Relaxed point defects in P3CuSr4O12 (I-42d)

Each is one defect in a periodic cell, named by the atoms that it adds and removes. Nearby atoms may have rearranged, and its site needn't be the most stable one. Unless it was free, the lattice is the bulk crystal's, which may come from another functional.

One Cu vacancy (Cu7O96P24Sr32, charge -1), loosely relaxed in r2SCAN:
159
Lattice="-10.3264 10.3264 0 10.3264 10.3264 0 0 10.3264 -10.6911" pbc="T T T"
P 0.001 10.32 -10.68
O -3.114 17.888 -10.637
O 7.197 17.904 -10.641
O -7.195 23.389 -10.638
O 3.118 23.402 -10.64
Sr -7.175 19.9 -10.167
Sr 3.139 19.895 -10.221
Sr -3.136 21.393 -10.223
Sr 7.178 21.396 -10.164
O 0.876 11.243 -9.81
O -0.875 19.718 -9.832
O 9.448 19.723 -9.814
O 0.88 21.573 -9.834
O -4.79 19.341 -9.55
O 5.506 19.33 -9.543
O -5.502 21.964 -9.541
O 4.792 21.951 -9.547
P -3.937 18.063 -9.358
P 3.937 23.228 -9.358
P 6.389 18.068 -9.349
P -6.385 23.225 -9.348
O 4.809 14.174 -9.162
O -4.819 16.801 -9.176
O 5.523 16.793 -9.161
O 4.819 24.491 -9.176
O 0.877 14.526 -8.859
O -0.866 16.389 -8.898
O 0.865 24.9 -8.894
O -0.877 26.763 -8.86
Sr -3.152 14.763 -8.518
Sr -7.177 16.208 -8.518
Sr 3.143 16.225 -8.52
Sr -3.137 25.063 -8.52
O 3.119 12.729 -8.07
O -3.123 18.211 -8.068
O 7.212 18.242 -8.072
O 3.12 23.078 -8.07
O -2.873 12.409 -7.967
P -0.001 15.464 -8.012
O -7.465 18.564 -7.971
O 2.756 18.598 -7.968
Cu -5.142 20.649 -8.025
Cu 5.153 20.637 -8.023
O -2.721 22.687 -7.973
P 0.002 25.828 -8.009
Sr -0.749 18.617 -7.524
Sr 0.746 22.665 -7.518
Sr -0.718 8.415 -7.386
Sr 0.721 12.229 -7.387
O -0.944 14.611 -7.14
O -9.38 16.356 -7.14
O 0.921 16.351 -7.146
O -0.919 24.943 -7.142
O -1.366 10.721 -6.951
O 1.368 9.93 -6.93
O 1.3 20.28 -6.886
O -1.3 20.991 -6.87
P -2.618 11.559 -6.712
P -7.709 19.409 -6.711
P 2.575 19.418 -6.687
P -2.565 21.87 -6.687
O -3.886 10.68 -6.489
O -6.439 20.287 -6.496
O 3.833 20.301 -6.496
O -3.833 21.001 -6.498
O -4.239 14.612 -6.205
O 6.095 14.609 -6.224
O -6.089 16.355 -6.212
O 4.235 16.352 -6.219
Sr -5.898 12.337 -5.854
Sr 4.413 12.335 -5.853
Sr 5.919 18.627 -5.853
Sr -4.434 18.635 -5.85
O 2.447 8.259 -5.424
O -2.443 12.379 -5.424
P 5.167 15.48 -5.352
O 2.407 18.599 -5.402
O -2.4 22.693 -5.405
O -2.059 7.873 -5.268
O 2.059 12.772 -5.266
P -5.166 15.486 -5.338
O -2.048 18.236 -5.286
Cu 0.005 20.62 -5.346
O 2.047 23.05 -5.289
Sr -2.018 14.731 -4.837
Sr 8.316 14.752 -4.84
Sr -8.311 16.233 -4.839
Sr 2.016 16.213 -4.838
O -6.039 14.557 -4.469
O 4.298 14.554 -4.481
O -4.296 16.417 -4.468
O 6.039 16.404 -4.482
O -0.358 6.434 -4.194
O -9.973 14.15 -4.19
O 0.355 14.205 -4.199
O -0.345 16.812 -4.193
P -1.236 7.704 -3.981
P 1.241 12.942 -3.976
P -1.227 18.07 -4.002
P 1.225 23.21 -4.006
O -0.39 8.955 -3.763
O -0.364 19.343 -3.802
O 0.352 21.941 -3.826
O 0.407 11.688 -3.733
O -4.289 9.374 -3.553
O -6.025 11.242 -3.549
O 4.291 11.265 -3.549
O -4.293 19.729 -3.545
Sr 1.911 9.6 -3.305
Sr -1.9 11.039 -3.302
Sr 2.024 19.9 -3.166
Sr -2.022 21.396 -3.174
Cu 0.003 5.138 -2.667
O -2.082 7.462 -2.721
P -5.141 10.319 -2.682
P 5.147 10.323 -2.678
O -8.282 13.04 -2.72
O 2.092 13.202 -2.723
Cu -0.01 15.493 -2.663
O -2.048 17.892 -2.721
O 2.41 7.202 -2.618
O -2.406 13.437 -2.62
O 7.89 13.442 -2.621
O 2.432 17.524 -2.624
Sr -4.437 7.171 -2.173
Sr -5.909 13.459 -2.17
Sr 4.445 13.473 -2.172
Sr -4.422 17.507 -2.17
O 4.211 9.443 -1.83
O -6.07 9.455 -1.798
O -4.204 11.196 -1.832
O 6.072 11.188 -1.792
O 3.853 5.512 -1.526
O -3.853 15.126 -1.529
O 6.481 15.14 -1.514
O 3.845 15.828 -1.516
P -2.583 3.931 -1.332
P 2.579 6.378 -1.341
P -2.58 14.258 -1.342
P 2.583 16.71 -1.334
O -1.305 4.786 -1.142
O 1.317 5.496 -1.149
O -1.318 15.139 -1.144
O 1.305 15.857 -1.14
O 0.924 9.441 -0.88
O -0.923 11.196 -0.879
O 9.401 11.2 -0.859
O 0.929 19.77 -0.858
Sr 0.75 3.13 -0.469
Sr -0.747 7.17 -0.526
Sr 0.751 13.47 -0.525
Sr -0.75 17.508 -0.469
O -2.756 3.111 -0.051
O -2.747 13.447 -0.052
O 2.759 17.532 -0.054
O 2.741 7.188 -0.05
P 0.001 10.319 -0.012
Cu -5.16 15.486 0.001
Cu 5.161 15.485 0
